Relaxed structures from a DFT study of F on O's site in amorphous In-Ga-Zn oxide (In:Ga:Zn = 1:1:2)

They can include metastable forms and reference structures, such as a clean host or a free molecule. Learned potentials proposed many of the starting structures, and made any amorphous part.

A periodic cell (FGa18In18O89Zn36, charge +1), relaxed in r2SCAN:
162
Lattice="12.6079 0 0 0 12.6079 0 0 0 12.6079" pbc="T T T"
O 9.841 0.119 0.102
Zn 7.836 3.666 0.143
O 1.697 6.191 0.077
O 3.292 11.937 0.069
O 10.959 9.652 0.174
O 5.115 9.809 0.159
Zn 5.337 11.963 0.215
O 11.598 6.836 0.285
O 8.16 9.313 0.351
O 1.478 9.978 0.419
In 9.774 7.889 0.608
O 2.491 3.18 0.759
O 7.243 11.959 0.755
Zn 11.678 0.372 0.913
O 7.695 5.557 0.923
In 2.52 1.002 0.99
Ga 6.133 6.479 0.983
Ga 12.457 9.829 1.249
Ga 8.461 0.64 1.333
Zn 3.016 6.733 1.328
Zn 3.435 10.192 1.272
Ga 10.818 3.789 1.387
O 12.596 4.416 1.372
Ga 0.292 6.252 1.412
Zn 6.696 10.031 1.474
O 4.535 1.453 1.649
O 8.01 2.385 1.554
In 4.451 3.568 1.665
O 4.598 5.684 1.716
O 11.352 2.082 1.802
O 12.101 11.425 2.073
O 6.213 7.864 2.214
O 3.28 8.429 2.353
O 12.418 8.471 2.492
O 4.668 11.179 2.621
In 1.049 3.172 2.681
O 10.083 4.784 2.677
Zn 8.479 5.684 2.66
O 9.453 7.753 2.652
O 1.406 1.122 2.767
O 1.574 6.31 2.79
O 9.372 0.211 2.878
Ga 4.89 0.355 3.131
Ga 4.706 7.749 3.328
Zn 7.476 2.256 3.412
F 5.974 3.723 3.386
Zn 1.536 8.246 3.409
O 7.324 10.301 3.351
O 3.022 3.6 3.47
O 6.583 0.619 3.734
In 10.593 1.71 3.755
Ga 10.886 8.242 3.795
In 7.65 8.342 3.84
Ga 12.164 11.254 3.898
Zn 8.132 11.935 4.024
O 12.118 3.335 4.159
Zn 2.603 5.356 4.176
Zn 10.978 4.952 4.325
O 7.512 6.193 4.269
Zn 5.561 10.657 4.363
Ga 1.763 0.42 4.492
O 3.632 0.65 4.454
O 8.943 2.781 4.461
O 11.653 6.752 4.509
O 1.334 11.219 4.524
O 4.288 6.388 4.607
O 11.158 9.889 4.615
O 11.818 0.27 4.664
O 5.496 8.717 4.69
In 5.912 5.043 5.094
Zn 3.585 2.447 5.172
O 1.747 8.318 5.283
O 9.195 8.259 5.264
O 1.633 1.863 5.787
O 1.42 5.007 5.767
O 8.936 11.77 5.804
In 0.47 6.876 6.011
O 5.716 11.591 6.014
In 0.044 3.203 6.144
O 4.582 3.82 6.14
O 10.182 4.825 6.111
In 8.827 6.398 6.083
Zn 9.801 9.979 6.114
Zn 1.871 10.129 6.115
Zn 10.698 12.599 6.256
In 4.476 7.954 6.415
O 10.8 1.931 6.519
In 8.858 3.09 6.502
O 7.274 4.925 6.705
Zn 7.299 12.518 6.731
Zn 3.088 4.87 6.939
O 3.728 9.817 6.863
O 7.299 1.811 7.025
Ga 4.225 11.951 7.024
O 4.167 1.247 7.206
O 2.24 11.964 7.246
O 6.398 7.828 7.364
Zn 5.592 2.493 7.509
O 3.156 6.733 7.502
O 11.787 6.973 7.605
O 11.115 11.346 7.702
In 2.213 1.454 7.908
Zn 7.229 9.411 8.033
O 9.246 9.455 7.951
O 12.174 3.771 8.071
O 1.192 9.568 8.085
Zn 10.655 5.127 8.157
O 9.038 6.519 8.205
O 2.471 3.653 8.306
O 7.553 11.34 8.364
O 9.383 3.442 8.549
In 6.981 6.107 8.495
In 10.964 1.911 8.632
Zn 10.258 7.968 8.625
Zn 0.468 7.955 8.726
In 0.404 11.475 8.681
O 0.333 0.993 8.795
Ga 9.447 11.268 8.772
O 4.593 11.506 8.845
In 3.159 9.946 8.9
Zn 0.93 4.547 9.155
O 9.584 0.449 9.254
O 5.148 5.782 9.339
O 5.691 2.946 9.472
Zn 7.77 3.181 9.525
In 3.242 6.54 9.632
Zn 3.77 3.224 9.753
O 1.147 6.415 9.762
Zn 6.309 11.513 9.786
O 11.612 8.368 10.02
O 2.715 1.631 10.143
O 6.478 9.42 10.144
O 2.228 11.366 10.143
O 11.001 5.334 10.179
Zn 3.743 0.023 10.343
O 3.681 8.476 10.284
O 7.443 5.049 10.362
O 9.446 10.462 10.543
Zn 0.738 1.598 10.725
O 12.375 11.169 10.727
O 11.271 2.067 10.759
O 0.675 3.75 11.044
O 3.468 4.786 10.976
Ga 5.584 5.083 11.023
Zn 9.173 5.606 10.996
Zn 12.154 6.741 11.044
Zn 8.106 8.931 10.969
Ga 11.163 9.869 10.958
O 5.569 0.169 11.066
Zn 9.501 1.095 11.065
Ga 11.383 3.826 11.154
Zn 6.056 1.999 11.255
O 7.987 2.3 11.262
O 9.24 7.461 11.255
Ga 5.212 8.683 11.315
Ga 1.411 11.362 11.786
O 5.566 6.893 11.882
Ga 2.014 4.458 12.108
O 0.791 0.487 12.401
O 5.691 3.715 12.356
O 10.019 4.141 12.382
Zn 9.01 10.991 12.55

A periodic cell (FGa18In18O89Zn36, charge +1), relaxed in HSE06:
162
Lattice="12.6079 0 0 0 12.6079 0 0 0 12.6079" pbc="T T T"
O 9.836 0.138 0.101
O 1.727 6.147 0.075
O 3.295 11.943 0.096
Zn 7.787 3.646 0.159
O 10.989 9.664 0.165
O 5.126 9.808 0.164
Zn 5.335 11.952 0.187
O 11.64 6.86 0.296
O 8.201 9.331 0.375
O 1.484 9.996 0.434
In 9.822 7.92 0.63
O 2.5 3.161 0.733
O 7.238 11.959 0.747
Zn 11.681 0.378 0.91
O 7.661 5.524 0.937
In 2.522 1.002 0.997
Ga 6.115 6.46 0.998
Ga 8.453 0.634 1.331
Zn 3.017 6.734 1.339
Ga 12.467 9.858 1.258
Zn 3.449 10.2 1.293
Ga 10.806 3.775 1.389
O 12.592 4.379 1.374
Ga 0.319 6.194 1.375
Zn 6.722 10.044 1.47
O 8.005 2.371 1.561
O 4.519 1.466 1.675
In 4.43 3.561 1.651
O 4.582 5.654 1.705
O 11.343 2.077 1.816
O 12.099 11.445 2.082
O 6.201 7.836 2.232
O 3.283 8.422 2.368
O 12.398 8.546 2.529
In 1.021 3.148 2.689
O 10.074 4.774 2.669
Zn 8.476 5.682 2.652
O 9.453 7.757 2.651
O 4.646 11.185 2.657
O 1.415 1.119 2.771
O 1.545 6.33 2.777
O 9.359 0.202 2.869
Ga 4.885 0.356 3.141
Ga 4.702 7.753 3.35
Zn 7.471 2.244 3.421
O 2.976 3.616 3.444
F 5.959 3.71 3.4
Zn 1.52 8.258 3.403
O 7.313 10.279 3.358
O 6.579 0.605 3.732
In 10.582 1.689 3.748
In 7.645 8.326 3.829
Ga 10.886 8.256 3.789
Ga 12.147 11.253 3.905
Zn 8.128 11.921 4.016
O 12.111 3.326 4.17
Zn 2.586 5.375 4.159
Zn 10.959 4.938 4.321
O 7.503 6.183 4.264
Zn 5.556 10.644 4.376
Ga 1.773 0.414 4.495
O 3.629 0.674 4.458
O 8.953 2.752 4.464
O 11.613 6.751 4.504
O 1.311 11.231 4.544
O 4.286 6.382 4.601
O 11.124 9.899 4.619
O 11.786 0.265 4.663
O 5.498 8.702 4.711
Zn 3.548 2.488 5.12
In 5.9 5.047 5.088
O 9.152 8.247 5.27
O 1.683 8.319 5.284
O 1.624 1.861 5.786
O 1.409 5.018 5.755
O 8.926 11.77 5.802
In 0.432 6.863 5.979
O 5.698 11.593 6.022
In 0.038 3.19 6.144
O 4.568 3.817 6.111
O 10.147 4.824 6.101
In 8.8 6.388 6.076
Zn 9.755 9.973 6.094
Zn 1.862 10.114 6.13
Zn 10.693 12.59 6.265
In 4.512 7.964 6.45
O 10.806 1.926 6.536
In 8.874 3.07 6.496
O 7.242 4.951 6.703
Zn 7.292 12.513 6.736
Zn 3.08 4.879 6.925
O 3.713 9.797 6.877
O 7.301 1.818 6.988
Ga 4.221 11.951 7.042
O 4.171 1.231 7.258
O 2.247 11.966 7.258
O 6.408 7.839 7.396
Zn 5.594 2.492 7.476
O 3.209 6.729 7.504
O 11.806 6.979 7.596
O 11.131 11.375 7.733
In 2.215 1.459 7.898
O 9.266 9.472 7.95
O 12.171 3.777 8.053
Zn 7.259 9.412 8.056
O 1.194 9.584 8.111
Zn 10.632 5.114 8.155
O 9.034 6.525 8.188
O 2.463 3.654 8.284
O 7.57 11.345 8.376
O 9.384 3.432 8.534
In 6.986 6.11 8.496
In 10.973 1.908 8.634
Zn 10.281 7.97 8.573
Zn 0.472 7.958 8.726
In 0.417 11.489 8.691
O 0.346 1 8.79
Ga 9.463 11.28 8.779
O 4.6 11.472 8.846
In 3.152 9.945 8.909
Zn 0.929 4.557 9.139
O 9.591 0.46 9.26
O 5.702 2.96 9.444
O 5.168 5.809 9.356
Zn 7.777 3.205 9.528
In 3.259 6.545 9.623
Zn 3.778 3.233 9.714
O 1.173 6.423 9.753
Zn 6.311 11.488 9.789
O 11.604 8.368 10.011
O 2.727 1.64 10.122
O 11.005 5.333 10.177
O 6.505 9.406 10.175
O 2.249 11.369 10.155
Zn 3.754 0.035 10.3
O 3.7 8.476 10.275
O 7.453 5.065 10.36
O 9.47 10.463 10.546
Zn 0.756 1.603 10.718
O 11.281 2.079 10.745
O 12.406 11.157 10.725
O 3.48 4.785 10.945
Ga 11.185 9.87 10.949
O 0.684 3.753 11.031
Ga 5.596 5.093 11.023
Zn 9.181 5.601 11.037
Zn 12.142 6.75 11.03
Zn 8.138 8.929 11.005
O 5.569 0.17 11.051
Zn 9.507 1.122 11.065
Ga 11.399 3.831 11.146
Zn 6.058 2.002 11.21
O 7.984 2.314 11.26
O 9.25 7.447 11.319
Ga 5.219 8.678 11.321
Ga 1.435 11.369 11.794
O 5.564 6.893 11.901
Ga 2.045 4.434 12.077
O 5.675 3.712 12.338
O 0.805 0.491 12.398
O 10.045 4.137 12.378
Zn 9.038 11.002 12.545

A periodic cell (FGa18In18O89Zn36, charge -1), relaxed in r2SCAN:
162
Lattice="12.6079 0 0 0 12.6079 0 0 0 12.6079" pbc="T T T"
O 9.892 0.028 0.098
Zn 7.999 3.692 0.078
Zn 9.101 10.852 0.057
O 3.264 11.927 0.067
O 1.596 6.294 0.154
O 10.881 9.531 0.171
O 5.13 9.841 0.159
Zn 5.371 11.903 0.216
O 11.467 6.74 0.298
O 8.117 9.216 0.347
O 1.452 9.933 0.401
In 9.528 7.567 0.564
O 2.448 3.221 0.792
O 7.293 11.892 0.759
O 7.862 5.777 0.911
Zn 11.693 0.326 0.962
In 2.514 1.02 0.982
Ga 6.174 6.518 0.962
Ga 12.409 9.728 1.195
Ga 8.508 0.571 1.331
Zn 3.007 6.742 1.344
Zn 3.451 10.175 1.273
O 8.161 2.341 1.466
Ga 10.838 3.761 1.457
O 12.552 4.525 1.544
Ga 0.218 6.399 1.519
Zn 6.704 9.991 1.527
O 4.528 1.48 1.603
In 4.481 3.623 1.633
O 4.611 5.75 1.704
O 11.452 2.058 1.84
O 12.119 11.325 2.06
O 6.216 7.895 2.231
O 12.478 8.318 2.401
O 3.308 8.452 2.357
O 4.726 11.182 2.596
In 1.079 3.188 2.713
O 9.461 7.728 2.657
O 1.446 1.12 2.784
F 6.33 3.93 2.777
O 9.921 4.539 2.807
Zn 8.333 5.515 2.766
O 1.637 6.297 2.843
O 9.445 0.132 2.857
Ga 4.924 0.362 3.072
Zn 7.475 2.344 3.289
Ga 4.722 7.716 3.354
Zn 1.596 8.238 3.408
O 7.376 10.295 3.415
O 3.081 3.578 3.485
O 6.631 0.658 3.602
In 10.605 1.685 3.767
Ga 10.848 8.202 3.812
In 7.653 8.298 3.856
Ga 12.212 11.233 3.888
Zn 8.137 11.995 4.051
O 12.135 3.328 4.177
Zn 2.676 5.336 4.205
Zn 11.033 4.98 4.278
O 7.443 6.197 4.323
O 3.703 0.62 4.445
Zn 5.607 10.673 4.406
Ga 1.833 0.442 4.508
O 11.748 6.747 4.463
O 1.378 11.241 4.526
O 8.859 2.477 4.572
O 11.195 9.859 4.585
O 11.819 0.228 4.661
O 4.279 6.406 4.664
O 5.468 8.754 4.697
Zn 3.835 2.448 5.141
In 5.814 4.647 5.097
O 9.26 8.227 5.265
O 1.787 8.375 5.277
O 1.679 1.889 5.767
O 1.502 5.018 5.818
O 8.917 11.827 5.854
In 0.557 6.896 5.998
O 5.772 11.769 5.994
In 0.101 3.229 6.14
O 10.255 4.826 6.061
In 8.801 6.354 6.072
Zn 9.773 9.998 6.071
Zn 1.962 10.178 6.114
Zn 10.726 12.586 6.266
In 4.403 7.895 6.393
O 10.854 1.915 6.505
In 8.896 3.083 6.521
O 7.479 4.752 6.571
Zn 7.33 0.014 6.887
O 3.807 9.823 6.868
Ga 4.282 12.149 6.974
O 4.2 1.516 7.091
O 4.954 4.606 7.113
Zn 3.063 4.998 7.128
O 2.373 12.06 7.158
O 6.353 7.748 7.315
O 7.303 1.918 7.541
O 2.945 6.911 7.645
O 11.845 7.001 7.568
O 11.108 11.294 7.697
Zn 5.526 2.769 7.752
In 2.205 1.498 7.889
O 9.2 9.446 7.909
Zn 10.743 5.132 8.043
O 12.22 3.764 8.062
Zn 7.197 9.304 8.085
O 1.224 9.632 8.07
In 6.576 5.812 8.175
O 9.03 6.492 8.201
O 2.364 3.657 8.362
O 7.533 11.311 8.386
O 9.525 3.445 8.53
Zn 10.28 7.975 8.493
In 11.01 1.9 8.613
Zn 0.516 7.987 8.724
In 0.362 11.444 8.741
O 0.332 0.942 8.77
Ga 9.426 11.235 8.762
O 4.589 11.688 8.808
In 3.228 10.017 8.865
O 9.605 0.427 9.222
Zn 0.86 4.599 9.238
Zn 7.88 2.893 9.364
O 5.078 6.05 9.548
O 5.404 3.108 9.774
In 3.148 6.641 9.801
Zn 6.286 11.544 9.795
Zn 3.489 3.265 9.932
O 1.059 6.455 9.854
O 7.381 4.855 10.003
O 11.586 8.374 9.956
O 10.948 5.329 10.117
O 6.433 9.472 10.118
O 2.213 11.375 10.132
O 2.595 1.591 10.18
Zn 9.004 5.828 10.184
Zn 3.715 0.051 10.406
O 3.631 8.604 10.356
O 9.43 10.461 10.537
O 11.256 2.064 10.743
Zn 0.659 1.598 10.76
O 12.354 11.117 10.77
Ga 5.626 4.897 10.875
Zn 8.071 8.963 10.948
Ga 11.119 9.814 10.971
O 5.556 0.194 11.104
Zn 9.535 1 11.068
O 0.558 3.798 11.129
Ga 11.245 3.846 11.15
O 3.327 4.84 11.089
Zn 12.002 6.756 11.06
O 9.169 7.447 11.121
O 8.014 2.236 11.18
Zn 6.084 2.023 11.331
Ga 5.221 8.677 11.328
Ga 1.416 11.337 11.8
O 5.638 6.959 11.899
Ga 1.864 4.544 12.211
O 0.777 0.463 12.418
O 5.84 3.801 12.413
O 10.017 4.046 12.477

A periodic cell (FGa18In18O89Zn36, charge -1), relaxed in HSE06:
162
Lattice="12.6079 0 0 0 12.6079 0 0 0 12.6079" pbc="T T T"
O 9.897 0.024 0.099
Zn 8.008 3.663 0.058
Zn 9.162 10.83 0.079
O 3.255 11.956 0.094
O 1.61 6.271 0.165
O 10.906 9.54 0.158
O 5.13 9.893 0.182
Zn 5.366 11.921 0.208
O 11.47 6.741 0.303
O 8.145 9.22 0.362
O 1.46 9.956 0.421
In 9.513 7.526 0.575
O 2.455 3.215 0.778
O 7.283 11.901 0.769
O 7.839 5.795 0.911
Zn 11.702 0.334 0.973
In 2.506 1.036 0.996
Ga 6.153 6.538 0.953
Ga 12.415 9.741 1.198
Ga 8.512 0.564 1.316
Zn 3.458 10.195 1.311
Zn 3.018 6.735 1.361
O 8.151 2.325 1.455
Ga 10.833 3.763 1.456
Ga 0.225 6.386 1.509
Zn 6.728 10.005 1.52
O 4.518 1.493 1.625
In 4.475 3.62 1.633
O 12.548 4.514 1.55
O 4.612 5.717 1.685
O 11.42 2.059 1.852
O 12.114 11.327 2.071
O 6.205 7.881 2.256
O 12.478 8.334 2.398
O 3.32 8.443 2.38
O 9.47 7.804 2.637
In 1.074 3.203 2.722
O 4.684 11.191 2.654
O 1.438 1.145 2.787
F 6.363 3.924 2.757
O 9.9 4.579 2.764
Zn 8.223 5.399 2.762
O 1.623 6.306 2.843
O 9.421 0.146 2.857
Ga 4.914 0.365 3.082
Zn 7.477 2.305 3.285
Ga 4.73 7.729 3.392
Zn 1.597 8.239 3.404
O 7.359 10.273 3.419
O 3.052 3.604 3.457
O 6.614 0.647 3.628
In 10.594 1.68 3.767
Ga 10.867 8.222 3.772
In 7.674 8.275 3.822
Ga 12.208 11.241 3.899
Zn 8.13 11.97 4.035
O 12.126 3.342 4.176
Zn 2.676 5.351 4.209
Zn 10.986 4.973 4.261
O 7.431 6.184 4.325
O 3.697 0.673 4.442
O 11.708 6.744 4.433
Zn 5.6 10.656 4.425
Ga 1.838 0.472 4.514
O 1.366 11.279 4.54
O 8.872 2.52 4.553
O 11.19 9.86 4.581
O 11.776 0.225 4.655
O 4.273 6.418 4.687
O 5.483 8.742 4.734
Zn 3.942 2.485 5.096
In 5.793 4.635 5.136
O 9.226 8.218 5.264
O 1.706 8.387 5.276
O 1.632 1.881 5.782
O 1.496 5.045 5.819
O 8.911 11.819 5.844
In 0.502 6.889 5.95
O 10.227 4.844 6.049
O 5.752 11.775 6.003
In 0.093 3.237 6.129
In 8.774 6.359 6.072
Zn 9.744 9.986 6.05
Zn 1.953 10.175 6.117
Zn 10.715 12.583 6.273
In 4.441 7.894 6.43
O 10.843 1.919 6.5
In 8.899 3.095 6.507
O 7.469 4.757 6.578
Zn 7.329 -0.001 6.883
O 3.789 9.796 6.871
Ga 4.279 12.168 6.991
O 4.192 1.513 7.112
Zn 3.057 5.023 7.147
O 4.96 4.622 7.159
O 2.384 12.06 7.167
O 6.368 7.733 7.354
O 7.312 1.924 7.524
O 11.875 7.005 7.563
Zn 5.527 2.761 7.742
O 3.021 6.919 7.692
O 11.117 11.308 7.712
In 2.192 1.5 7.864
O 9.218 9.448 7.905
O 12.223 3.773 8.04
Zn 10.738 5.129 8.029
Zn 7.226 9.294 8.111
O 1.217 9.648 8.087
In 6.561 5.8 8.187
O 9.054 6.493 8.19
O 2.348 3.654 8.34
O 7.552 11.312 8.388
O 9.545 3.436 8.505
Zn 10.308 7.977 8.466
In 11.02 1.9 8.595
Zn 0.539 7.979 8.727
O 0.331 0.937 8.754
Ga 9.442 11.236 8.762
In 0.362 11.449 8.753
O 4.59 11.666 8.804
In 3.214 10.022 8.855
O 9.617 0.432 9.21
Zn 0.858 4.612 9.23
Zn 7.918 2.853 9.338
O 5.122 6.039 9.615
O 5.384 3.073 9.774
In 3.196 6.649 9.837
Zn 6.285 11.522 9.787
Zn 3.459 3.256 9.907
O 1.101 6.462 9.859
O 7.398 4.807 9.966
O 11.593 8.366 9.955
O 2.586 1.578 10.145
O 10.956 5.323 10.114
O 6.454 9.485 10.142
O 2.224 11.368 10.145
Zn 9.003 5.83 10.16
O 3.647 8.627 10.34
Zn 3.715 0.051 10.377
O 9.456 10.456 10.532
Zn 0.662 1.591 10.749
O 11.264 2.069 10.717
Ga 5.642 4.769 10.82
O 12.375 11.112 10.77
Zn 8.091 8.969 10.977
Ga 11.142 9.81 10.962
O 5.548 0.181 11.09
Zn 9.564 0.988 11.059
O 0.557 3.801 11.125
Ga 11.251 3.842 11.138
O 3.318 4.819 11.069
Zn 12.003 6.753 11.055
O 9.148 7.42 11.147
O 8.026 2.211 11.159
Zn 6.106 1.988 11.324
Ga 5.211 8.737 11.347
Ga 1.435 11.349 11.812
O 5.579 7.058 11.949
Ga 1.871 4.535 12.199
O 0.781 0.472 12.42
O 5.851 3.768 12.398
O 10.026 4.025 12.467
